Relaxed structures from a DFT study of atomic O adsorbed on Rh(111) precovered with 1.9 acac per nm²

They can include metastable forms and reference structures, such as a clean host or a free molecule. Learned potentials proposed many of the starting structures, and made any amorphous part.

A slab (C15H21O7Rh100), relaxed in rev-vdW-DF2 with the first 50 atoms held:
143
Lattice="13.4753 0 0 -6.7377 11.67 0 0 0 25" pbc="T T F"
Rh 0 1.556 6
Rh 2.695 1.556 6
Rh 5.39 1.556 6
Rh 8.085 1.556 6
Rh 10.78 1.556 6
Rh -1.347 3.89 6
Rh 1.348 3.89 6
Rh 4.043 3.89 6
Rh 6.738 3.89 6
Rh 9.433 3.89 6
Rh -2.695 6.224 6
Rh 0 6.224 6
Rh 2.695 6.224 6
Rh 5.39 6.224 6
Rh 8.085 6.224 6
Rh -4.043 8.558 6
Rh -1.347 8.558 6
Rh 1.348 8.558 6
Rh 4.043 8.558 6
Rh 6.738 8.558 6
Rh -5.39 10.892 6
Rh -2.695 10.892 6
Rh 0 10.892 6
Rh 2.695 10.892 6
Rh 5.39 10.892 6
Rh 1.348 0.778 8.2
Rh 4.043 0.778 8.2
Rh 6.738 0.778 8.2
Rh 9.433 0.778 8.2
Rh 12.128 0.778 8.2
Rh 0 3.112 8.2
Rh 2.695 3.112 8.2
Rh 5.39 3.112 8.2
Rh 8.085 3.112 8.2
Rh 10.78 3.112 8.2
Rh -1.347 5.446 8.2
Rh 1.348 5.446 8.2
Rh 4.043 5.446 8.2
Rh 6.738 5.446 8.2
Rh 9.433 5.446 8.2
Rh -2.695 7.78 8.2
Rh 0 7.78 8.2
Rh 2.695 7.78 8.2
Rh 5.39 7.78 8.2
Rh 8.085 7.78 8.2
Rh -4.043 10.114 8.2
Rh -1.347 10.114 8.2
Rh 1.348 10.114 8.2
Rh 4.043 10.114 8.2
Rh 6.738 10.114 8.2
Rh 0.009 4.673 10.349
Rh 10.775 4.674 10.342
Rh -1.339 7.004 10.35
Rh -2.697 9.332 10.345
Rh -4.052 11.667 10.345
Rh 4.048 11.668 10.341
Rh 4.05 2.332 10.365
Rh 6.735 2.32 10.387
Rh 9.419 2.326 10.362
Rh -1.348 2.356 10.382
Rh 1.348 2.356 10.377
Rh 2.694 4.666 10.368
Rh 5.403 4.674 10.408
Rh 8.065 4.668 10.368
Rh -4.021 7 10.415
Rh 1.374 6.99 10.362
Rh 4.051 6.981 10.397
Rh 6.734 7.006 10.369
Rh 0.008 9.344 10.355
Rh 2.701 9.33 10.354
Rh 5.389 9.326 10.356
Rh 8.069 9.318 10.385
Rh -1.352 11.664 10.384
Rh 1.367 11.664 10.415
Rh 6.734 11.66 10.401
Rh 0.012 1.56 12.518
Rh 2.673 1.595 12.512
Rh 10.771 1.574 12.497
Rh -1.403 3.869 12.534
Rh 4.026 3.874 12.497
Rh 9.419 3.894 12.484
Rh 8.099 6.238 12.508
Rh 0 6.251 12.545
Rh -1.315 8.558 12.514
Rh 1.326 8.566 12.509
Rh -0.005 10.863 12.535
Rh 5.4 10.962 12.538
Rh 5.338 1.537 12.561
Rh 6.73 3.88 12.604
Rh -2.688 6.225 12.599
Rh 2.666 6.233 12.581
Rh 5.376 6.223 12.589
Rh -4.023 8.541 12.607
Rh 4.012 8.561 12.553
Rh -5.409 10.904 12.616
Rh -2.704 10.882 12.58
Rh 2.725 10.894 12.593
Rh 8.093 1.56 12.699
Rh 1.322 3.895 12.703
Rh 6.693 8.549 12.693
O -4.049 10.11 13.856
O -1.69 5.093 14.259
O 4.186 10.61 14.262
C -0.409 5.584 14.491
C 4.386 9.254 14.502
O 5.306 1.235 14.645
O 6.999 3.534 14.619
O 2.536 5.845 14.588
O 5.603 6.536 14.59
C 5.841 8.935 14.646
C 0.571 4.461 14.65
C 7.695 1.193 14.792
C 7.943 2.633 14.756
C 1.984 4.665 14.804
C 6.348 7.601 14.813
H 9.587 4.055 14.924
C 6.368 0.653 15.037
H 0.154 3.555 15.111
H 6.442 9.74 15.09
H 8.51 0.598 15.216
H 3.855 3.642 15.167
H 8.158 6.496 15.202
H -1.1 7.489 15.242
H 2.396 8.937 15.263
H 10.023 2.374 15.386
C 9.222 3.126 15.401
C -0.379 6.701 15.512
C 3.436 8.695 15.535
H 2.399 2.674 15.581
C 2.83 3.684 15.576
H 0.629 7.132 15.579
C 7.609 7.363 15.606
H 3.538 7.606 15.616
H 8.265 8.243 15.615
H -1.439 10.601 15.743
H 0.351 10.484 15.927
C -0.519 11.153 15.974
H 8.986 3.384 16.45
H -0.661 6.293 16.501
H 3.661 9.162 16.513
H 2.915 4.047 16.616
H 7.319 7.112 16.642
H -0.596 11.54 17.006

A slab (C15H21O7Rh100), relaxed in rev-vdW-DF2 with the first 50 atoms held:
143
Lattice="13.4753 0 0 -6.7377 11.67 0 0 0 25" pbc="T T F"
Rh 0 1.556 6
Rh 2.695 1.556 6
Rh 5.39 1.556 6
Rh 8.085 1.556 6
Rh 10.78 1.556 6
Rh -1.347 3.89 6
Rh 1.348 3.89 6
Rh 4.043 3.89 6
Rh 6.738 3.89 6
Rh 9.433 3.89 6
Rh -2.695 6.224 6
Rh 0 6.224 6
Rh 2.695 6.224 6
Rh 5.39 6.224 6
Rh 8.085 6.224 6
Rh -4.043 8.558 6
Rh -1.347 8.558 6
Rh 1.348 8.558 6
Rh 4.043 8.558 6
Rh 6.738 8.558 6
Rh -5.39 10.892 6
Rh -2.695 10.892 6
Rh 0 10.892 6
Rh 2.695 10.892 6
Rh 5.39 10.892 6
Rh 1.348 0.778 8.2
Rh 4.043 0.778 8.2
Rh 6.738 0.778 8.2
Rh 9.433 0.778 8.2
Rh 12.128 0.778 8.2
Rh 0 3.112 8.2
Rh 2.695 3.112 8.2
Rh 5.39 3.112 8.2
Rh 8.085 3.112 8.2
Rh 10.78 3.112 8.2
Rh -1.347 5.446 8.2
Rh 1.348 5.446 8.2
Rh 4.043 5.446 8.2
Rh 6.738 5.446 8.2
Rh 9.433 5.446 8.2
Rh -2.695 7.78 8.2
Rh 0 7.78 8.2
Rh 2.695 7.78 8.2
Rh 5.39 7.78 8.2
Rh 8.085 7.78 8.2
Rh -4.043 10.114 8.2
Rh -1.347 10.114 8.2
Rh 1.348 10.114 8.2
Rh 4.043 10.114 8.2
Rh 6.738 10.114 8.2
Rh 4.039 2.337 10.334
Rh 1.353 7.005 10.336
Rh 6.738 6.994 10.335
Rh -2.695 9.335 10.319
Rh 5.386 0.018 10.397
Rh 8.088 0.003 10.368
Rh 13.471 0.001 10.369
Rh -1.331 2.326 10.369
Rh 1.349 2.334 10.363
Rh 6.725 2.348 10.392
Rh 9.434 2.35 10.37
Rh -2.694 4.664 10.37
Rh 0.021 4.672 10.39
Rh 2.703 4.661 10.404
Rh 5.392 4.678 10.402
Rh 8.085 4.668 10.362
Rh -4.033 7.009 10.363
Rh -1.33 6.996 10.397
Rh 4.031 6.997 10.404
Rh -0.01 9.341 10.361
Rh 2.697 9.335 10.363
Rh 5.386 9.318 10.392
Rh 8.074 9.322 10.395
Rh -4.041 11.657 10.362
Rh 4.03 11.66 10.371
Rh 2.669 1.51 12.548
Rh 8.075 1.553 12.5
Rh 10.78 1.558 12.509
Rh -1.347 3.901 12.502
Rh 4.071 3.884 12.541
Rh -2.67 6.193 12.51
Rh 2.674 6.2 12.544
Rh 5.378 6.256 12.543
Rh -5.434 10.882 12.512
Rh 0.011 10.935 12.51
Rh 5.396 10.89 12.504
Rh -0.018 1.544 12.598
Rh 5.336 1.557 12.604
Rh 9.447 3.88 12.596
Rh 8.14 6.225 12.55
Rh 0.03 6.27 12.601
Rh -1.341 8.548 12.594
Rh 6.761 8.509 12.598
Rh -4.054 8.563 12.594
Rh 1.318 8.608 12.551
Rh -2.694 10.901 12.593
Rh 2.695 10.914 12.597
Rh 1.346 3.832 12.679
Rh 6.783 3.919 12.674
Rh 3.994 8.586 12.677
O -2.691 9.336 13.832
O 4.331 2.726 14.302
O 1.529 6.553 14.299
O 6.255 7.056 14.304
C 3.067 2.185 14.507
C 7.353 6.231 14.508
C 1.697 7.918 14.505
O 0.114 1.814 14.63
O 9.148 3.852 14.632
C 6.931 4.799 14.65
C 3.149 8.263 14.65
O 2.868 10.658 14.627
C 2.038 3.265 14.652
C 0.642 2.995 14.86
C 7.862 3.725 14.864
C 3.62 9.604 14.856
H 2.415 4.201 15.09
H 5.931 4.657 15.085
H 3.769 7.466 15.086
H 3.83 0.311 15.277
H 7.967 1.61 15.268
H -1.246 3.956 15.259
H 8.599 7.823 15.28
H -0.304 8.198 15.281
H 5.401 10.752 15.259
C 3.062 1.059 15.52
C 8.331 6.784 15.523
C 0.73 8.486 15.523
H 2.079 0.572 15.553
H 6.369 2.356 15.644
C -0.213 3.953 15.646
H 0.195 4.971 15.639
H 9.243 6.173 15.557
H 5.551 8.995 15.64
H 0.803 9.581 15.559
C 4.877 9.861 15.645
C 7.455 2.508 15.652
H 3.284 1.479 16.52
H 7.855 6.768 16.522
H 0.984 8.08 16.521
H 7.794 2.653 16.694
H -0.259 3.587 16.688
H 4.581 10.085 16.686

A slab (C15H21O7Rh100), relaxed in rev-vdW-DF2 with the first 50 atoms held:
143
Lattice="13.4753 0 0 -6.7377 11.67 0 0 0 25" pbc="T T F"
Rh 0 1.556 6
Rh 2.695 1.556 6
Rh 5.39 1.556 6
Rh 8.085 1.556 6
Rh 10.78 1.556 6
Rh -1.347 3.89 6
Rh 1.348 3.89 6
Rh 4.043 3.89 6
Rh 6.738 3.89 6
Rh 9.433 3.89 6
Rh -2.695 6.224 6
Rh 0 6.224 6
Rh 2.695 6.224 6
Rh 5.39 6.224 6
Rh 8.085 6.224 6
Rh -4.043 8.558 6
Rh -1.347 8.558 6
Rh 1.348 8.558 6
Rh 4.043 8.558 6
Rh 6.738 8.558 6
Rh -5.39 10.892 6
Rh -2.695 10.892 6
Rh 0 10.892 6
Rh 2.695 10.892 6
Rh 5.39 10.892 6
Rh 1.348 0.778 8.2
Rh 4.043 0.778 8.2
Rh 6.738 0.778 8.2
Rh 9.433 0.778 8.2
Rh 12.128 0.778 8.2
Rh 0 3.112 8.2
Rh 2.695 3.112 8.2
Rh 5.39 3.112 8.2
Rh 8.085 3.112 8.2
Rh 10.78 3.112 8.2
Rh -1.347 5.446 8.2
Rh 1.348 5.446 8.2
Rh 4.043 5.446 8.2
Rh 6.738 5.446 8.2
Rh 9.433 5.446 8.2
Rh -2.695 7.78 8.2
Rh 0 7.78 8.2
Rh 2.695 7.78 8.2
Rh 5.39 7.78 8.2
Rh 8.085 7.78 8.2
Rh -4.043 10.114 8.2
Rh -1.347 10.114 8.2
Rh 1.348 10.114 8.2
Rh 4.043 10.114 8.2
Rh 6.738 10.114 8.2
Rh 2.692 4.658 10.347
Rh 5.39 4.665 10.349
Rh 2.697 9.343 10.315
Rh 0.005 0.013 10.37
Rh 8.097 0.01 10.381
Rh -1.346 2.342 10.367
Rh 1.345 2.321 10.365
Rh 4.064 2.314 10.377
Rh 6.739 2.327 10.368
Rh 9.426 2.325 10.377
Rh -2.672 4.66 10.382
Rh 0.002 4.672 10.358
Rh 8.092 4.679 10.38
Rh -4.037 6.998 10.37
Rh -1.328 7.026 10.428
Rh 1.349 7.009 10.36
Rh 4.011 6.989 10.403
Rh 6.747 6.989 10.364
Rh -2.713 9.32 10.383
Rh 0.007 9.348 10.368
Rh 5.384 9.326 10.361
Rh 8.082 9.325 10.353
Rh -4.037 11.642 10.411
Rh -1.35 11.666 10.354
Rh 4.072 11.651 10.405
Rh 2.715 1.576 12.509
Rh 10.766 1.559 12.51
Rh 1.367 3.874 12.539
Rh 4.055 3.889 12.511
Rh 6.724 3.909 12.508
Rh 9.437 3.9 12.516
Rh -2.691 6.215 12.511
Rh 5.357 6.219 12.522
Rh 6.698 8.526 12.534
Rh -5.397 10.949 12.539
Rh -0.009 10.919 12.538
Rh 0.002 1.602 12.576
Rh 8.099 1.559 12.587
Rh 2.673 6.185 12.604
Rh 8.061 6.204 12.597
Rh 0.006 6.315 12.564
Rh 4.053 8.541 12.582
Rh -1.366 8.598 12.594
Rh 1.338 8.584 12.564
Rh -2.755 10.869 12.559
Rh 2.716 10.923 12.587
Rh 5.439 10.908 12.595
Rh 5.393 1.573 12.706
Rh -1.343 3.913 12.708
Rh -4.094 8.531 12.675
O 2.713 9.343 13.805
O 6.885 10.555 14.249
O 1.223 5.896 14.264
O -1.828 10.088 14.292
C 1.004 4.54 14.491
C 7.073 9.203 14.492
C -0.743 10.925 14.511
O 7.772 1.633 14.62
O -0.262 1.853 14.589
O 8.286 6.478 14.627
C -4.949 8.878 14.637
C 5.56 0.68 14.665
C -0.456 4.253 14.652
C -0.988 2.93 14.816
C 6.487 1.76 14.858
C 9.016 7.548 14.853
H 4.573 0.802 15.133
H -1.02 5.065 15.129
H -4.344 9.686 15.072
H 10.634 1.875 15.182
H 6.551 3.885 15.239
H 2.993 4.213 15.247
H -2.651 6.465 15.259
H 5.079 8.93 15.286
H 0.482 9.329 15.304
H 1.851 2.856 15.545
C 1.957 3.949 15.507
C 6.114 8.639 15.518
C 0.225 10.373 15.534
C 11.218 2.711 15.603
H 10.585 3.609 15.632
H 6.187 7.544 15.555
H 1.145 10.969 15.568
C 6.092 2.974 15.659
H 5.003 3.1 15.71
C -3.207 7.328 15.66
H -2.559 8.213 15.668
H 1.731 4.368 16.505
H 6.378 9.049 16.511
H -0.258 10.405 16.529
H 11.495 2.429 16.634
H 6.488 2.849 16.682
H -3.505 7.08 16.694

A slab (C15H21O6Rh100), relaxed in rev-vdW-DF2 with the first 50 atoms held:
142
Lattice="13.4753 0 0 -6.7377 11.67 0 0 0 25" pbc="T T F"
Rh 0 1.556 6
Rh 2.695 1.556 6
Rh 5.39 1.556 6
Rh 8.085 1.556 6
Rh 10.78 1.556 6
Rh -1.347 3.89 6
Rh 1.348 3.89 6
Rh 4.043 3.89 6
Rh 6.738 3.89 6
Rh 9.433 3.89 6
Rh -2.695 6.224 6
Rh 0 6.224 6
Rh 2.695 6.224 6
Rh 5.39 6.224 6
Rh 8.085 6.224 6
Rh -4.043 8.558 6
Rh -1.347 8.558 6
Rh 1.348 8.558 6
Rh 4.043 8.558 6
Rh 6.738 8.558 6
Rh -5.39 10.892 6
Rh -2.695 10.892 6
Rh 0 10.892 6
Rh 2.695 10.892 6
Rh 5.39 10.892 6
Rh 1.348 0.778 8.2
Rh 4.043 0.778 8.2
Rh 6.738 0.778 8.2
Rh 9.433 0.778 8.2
Rh 12.128 0.778 8.2
Rh 0 3.112 8.2
Rh 2.695 3.112 8.2
Rh 5.39 3.112 8.2
Rh 8.085 3.112 8.2
Rh 10.78 3.112 8.2
Rh -1.347 5.446 8.2
Rh 1.348 5.446 8.2
Rh 4.043 5.446 8.2
Rh 6.738 5.446 8.2
Rh 9.433 5.446 8.2
Rh -2.695 7.78 8.2
Rh 0 7.78 8.2
Rh 2.695 7.78 8.2
Rh 5.39 7.78 8.2
Rh 8.085 7.78 8.2
Rh -4.043 10.114 8.2
Rh -1.347 10.114 8.2
Rh 1.348 10.114 8.2
Rh 4.043 10.114 8.2
Rh 6.738 10.114 8.2
Rh 1.347 7.001 10.349
Rh 2.698 9.344 10.346
Rh 5.392 9.327 10.348
Rh 0.006 0.014 10.374
Rh 8.093 0.022 10.366
Rh -1.342 2.345 10.366
Rh 1.345 2.321 10.37
Rh 4.064 2.314 10.382
Rh 6.737 2.328 10.369
Rh 9.427 2.33 10.376
Rh -2.672 4.662 10.384
Rh 0.003 4.671 10.358
Rh 2.694 4.656 10.352
Rh 5.389 4.661 10.351
Rh 8.092 4.679 10.382
Rh -4.038 6.998 10.372
Rh -1.332 7.026 10.428
Rh 4.016 6.982 10.393
Rh 6.749 6.986 10.364
Rh -2.714 9.321 10.384
Rh -0.002 9.345 10.351
Rh 8.082 9.327 10.354
Rh -4.038 11.643 10.417
Rh -1.351 11.666 10.358
Rh 4.077 11.66 10.392
Rh 2.715 1.575 12.515
Rh 10.769 1.561 12.505
Rh 1.373 3.886 12.542
Rh 4.054 3.89 12.517
Rh 6.722 3.905 12.51
Rh 9.438 3.896 12.517
Rh -2.686 6.219 12.512
Rh 5.355 6.215 12.519
Rh 6.694 8.526 12.532
Rh 1.369 8.6 12.505
Rh 4.02 8.562 12.514
Rh -5.407 10.947 12.544
Rh 0.032 10.896 12.536
Rh 2.718 10.885 12.516
Rh 0 1.596 12.576
Rh 8.101 1.558 12.585
Rh 2.676 6.229 12.614
Rh 8.055 6.206 12.598
Rh 0.006 6.316 12.558
Rh -1.363 8.601 12.6
Rh -2.753 10.868 12.562
Rh 5.396 10.883 12.61
Rh 5.401 1.558 12.714
Rh -1.34 3.911 12.711
Rh -4.098 8.532 12.68
O 6.859 10.544 14.248
O 1.217 5.917 14.266
O -1.791 10.048 14.28
C 1.008 4.558 14.491
C 7.059 9.194 14.487
C -0.706 10.891 14.495
O 7.783 1.622 14.617
O -0.245 1.861 14.59
O 8.289 6.479 14.626
C -4.962 8.881 14.641
C 5.583 0.639 14.666
C -0.45 4.261 14.652
C -0.977 2.935 14.814
C 6.495 1.732 14.856
C 9.013 7.554 14.853
H 4.597 0.747 15.138
H -1.02 5.07 15.128
H -4.363 9.693 15.078
H 10.649 1.874 15.175
H 6.531 3.856 15.244
H 3 4.24 15.245
H 5.054 8.869 15.224
H 0.566 9.303 15.227
H -2.645 6.484 15.258
H 1.863 2.879 15.546
C 1.965 3.972 15.506
H 6.193 7.522 15.546
C 6.09 8.613 15.494
C 0.284 10.333 15.496
H 1.186 10.957 15.539
C 11.229 2.711 15.599
H 10.592 3.606 15.628
C 6.085 2.938 15.662
H 4.995 3.049 15.717
C -3.21 7.34 15.662
H -2.569 8.23 15.676
H 1.737 4.391 16.504
H 6.307 9.045 16.489
H -0.186 10.314 16.498
H 11.505 2.429 16.631
H 6.487 2.816 16.684
H -3.509 7.083 16.695
